Relaxed crystal structures

Ba10N5Br4Cl (R-3m), relaxed in r2SCAN+rVV10:
{"group": "R-3m", "cell": {"a": 4.103, "c": 117.206}, "sites": [["Ba", "6c", 0, 0, 0.0548], ["Ba", "6c", 0, 0, 0.147], ["Ba", "6c", 0, 0, 0.2536], ["Ba", "6c", 0, 0, 0.3458], ["Ba", "6c", 0, 0, 0.4553], ["N", "3a", 0, 0, 0], ["N", "6c", 0, 0, 0.1988], ["N", "6c", 0, 0, 0.4006], ["Br", "6c", 0, 0, 0.1009], ["Br", "6c", 0, 0, 0.2997], ["Cl", "3b", 0, 0, 0.5]]}

Al9BAsN9 (P3m1), relaxed in r2SCAN+rVV10:
{"group": "P3m1", "cell": {"a": 3.133, "c": 25.245}, "sites": [["As", "1b", "1/3", "2/3", 0], ["B", "1c", "2/3", "1/3", 0.0338], ["N", "1c", "2/3", "1/3", 0.0968], ["Al", "1b", "1/3", "2/3", 0.1185], ["N", "1b", "1/3", "2/3", 0.194], ["Al", "1c", "2/3", "1/3", 0.2167], ["N", "1c", "2/3", "1/3", 0.292], ["Al", "1b", "1/3", "2/3", 0.3146], ["N", "1b", "1/3", "2/3", 0.3899], ["Al", "1c", "2/3", "1/3", 0.4125], ["N", "1c", "2/3", "1/3", 0.4878], ["Al", "1b", "1/3", "2/3", 0.5105], ["N", "1b", "1/3", "2/3", 0.5858], ["Al", "1c", "2/3", "1/3", 0.6084], ["N", "1c", "2/3", "1/3", 0.6837], ["Al", "1b", "1/3", "2/3", 0.7063], ["N", "1b", "1/3", "2/3", 0.7816], ["Al", "1c", "2/3", "1/3", 0.8042], ["N", "1c", "2/3", "1/3", 0.8796], ["Al", "1b", "1/3", "2/3", 0.9023]]}

ZnAl3HfN5 (P3m1), relaxed in r2SCAN:
{"group": "P3m1", "cell": {"a": 3.167, "c": 25.479}, "sites": [["N", "1a", 0, 0, 0], ["Hf", "1b", "1/3", "2/3", 0.0403], ["N", "1c", "2/3", "1/3", 0.0931], ["Zn", "1a", 0, 0, 0.1349], ["N", "1a", 0, 0, 0.21], ["Hf", "1b", "1/3", "2/3", 0.2502], ["N", "1c", "2/3", "1/3", 0.303], ["Zn", "1a", 0, 0, 0.345], ["N", "1a", 0, 0, 0.4216], ["Al", "1b", "1/3", "2/3", 0.4428], ["N", "1b", "1/3", "2/3", 0.5177], ["Al", "1a", 0, 0, 0.5395], ["N", "1a", 0, 0, 0.6143], ["Al", "1b", "1/3", "2/3", 0.6361], ["N", "1b", "1/3", "2/3", 0.7108], ["Al", "1a", 0, 0, 0.7327], ["N", "1a", 0, 0, 0.8074], ["Al", "1b", "1/3", "2/3", 0.8292], ["N", "1b", "1/3", "2/3", 0.904], ["Al", "1a", 0, 0, 0.9257]]}

ZnAl3HfN5 (R3m), relaxed in r2SCAN+rVV10:
{"group": "R3m", "cell": {"a": 3.157, "c": 77.414}, "sites": [["N", "3a", 0, 0, 0], ["Hf", "3a", 0, 0, 0.6804], ["N", "3a", 0, 0, 0.363], ["Al", "3a", 0, 0, 0.3854], ["N", "3a", 0, 0, 0.7304], ["Zn", "3a", 0, 0, 0.0797], ["N", "3a", 0, 0, 0.1044], ["Al", "3a", 0, 0, 0.7786], ["N", "3a", 0, 0, 0.8029], ["Al", "3a", 0, 0, 0.144], ["N", "3a", 0, 0, 0.1683], ["Al", "3a", 0, 0, 0.8427], ["N", "3a", 0, 0, 0.8667], ["Hf", "3a", 0, 0, 0.2138], ["N", "3a", 0, 0, 0.5639], ["Zn", "3a", 0, 0, 0.9117], ["N", "3a", 0, 0, 0.9364], ["Al", "3a", 0, 0, 0.6106], ["N", "3a", 0, 0, 0.6349], ["Al", "3a", 0, 0, 0.976]]}

ZnAl3ZrN5 (R3m), relaxed in r2SCAN+rVV10:
{"group": "R3m", "cell": {"a": 3.168, "c": 76.797}, "sites": [["N", "3a", 0, 0, 0], ["Zr", "3a", 0, 0, 0.3471], ["N", "3a", 0, 0, 0.6979], ["Zn", "3a", 0, 0, 0.0451], ["N", "3a", 0, 0, 0.0704], ["Al", "3a", 0, 0, 0.4109], ["N", "3a", 0, 0, 0.4358], ["Al", "3a", 0, 0, 0.7767], ["N", "3a", 0, 0, 0.8016], ["Al", "3a", 0, 0, 0.1425], ["N", "3a", 0, 0, 0.1671], ["Zr", "3a", 0, 0, 0.5143], ["N", "3a", 0, 0, 0.8652], ["Zn", "3a", 0, 0, 0.2124], ["N", "3a", 0, 0, 0.2376], ["Al", "3a", 0, 0, 0.9114], ["N", "3a", 0, 0, 0.9361], ["Al", "3a", 0, 0, 0.2768], ["N", "3a", 0, 0, 0.3015], ["Al", "3a", 0, 0, 0.9755]]}

MgAl3ZrN5 (R3m), relaxed in r2SCAN:
{"group": "R3m", "cell": {"a": 3.176, "c": 77.807}, "sites": [["N", "3a", 0, 0, 0], ["Zr", "3a", 0, 0, 0.3466], ["N", "3a", 0, 0, 0.6979], ["Mg", "3a", 0, 0, 0.0454], ["N", "3a", 0, 0, 0.0714], ["Al", "3a", 0, 0, 0.412], ["N", "3a", 0, 0, 0.4367], ["Al", "3a", 0, 0, 0.7774], ["N", "3a", 0, 0, 0.8021], ["Al", "3a", 0, 0, 0.1427], ["N", "3a", 0, 0, 0.1672], ["Zr", "3a", 0, 0, 0.5141], ["N", "3a", 0, 0, 0.8653], ["Mg", "3a", 0, 0, 0.2128], ["N", "3a", 0, 0, 0.2387], ["Al", "3a", 0, 0, 0.9126], ["N", "3a", 0, 0, 0.9371], ["Al", "3a", 0, 0, 0.2775], ["N", "3a", 0, 0, 0.302], ["Al", "3a", 0, 0, 0.9757]]}

Zn3Al4Zr3N10 (R3m), relaxed in r2SCAN:
{"group": "R3m", "cell": {"a": 3.208, "c": 77.841}, "sites": [["N", "3a", 0, 0, 0], ["Zr", "3a", 0, 0, 0.3468], ["N", "3a", 0, 0, 0.6974], ["Zn", "3a", 0, 0, 0.0443], ["N", "3a", 0, 0, 0.0693], ["Al", "3a", 0, 0, 0.7428], ["N", "3a", 0, 0, 0.767], ["Zr", "3a", 0, 0, 0.1136], ["N", "3a", 0, 0, 0.4642], ["Zn", "3a", 0, 0, 0.8111], ["N", "3a", 0, 0, 0.8356], ["Zr", "3a", 0, 0, 0.1822], ["N", "3a", 0, 0, 0.5328], ["Zn", "3a", 0, 0, 0.8798], ["N", "3a", 0, 0, 0.9048], ["Al", "3a", 0, 0, 0.2451], ["N", "3a", 0, 0, 0.2697], ["Al", "3a", 0, 0, 0.6104], ["N", "3a", 0, 0, 0.635], ["Al", "3a", 0, 0, 0.9756]]}
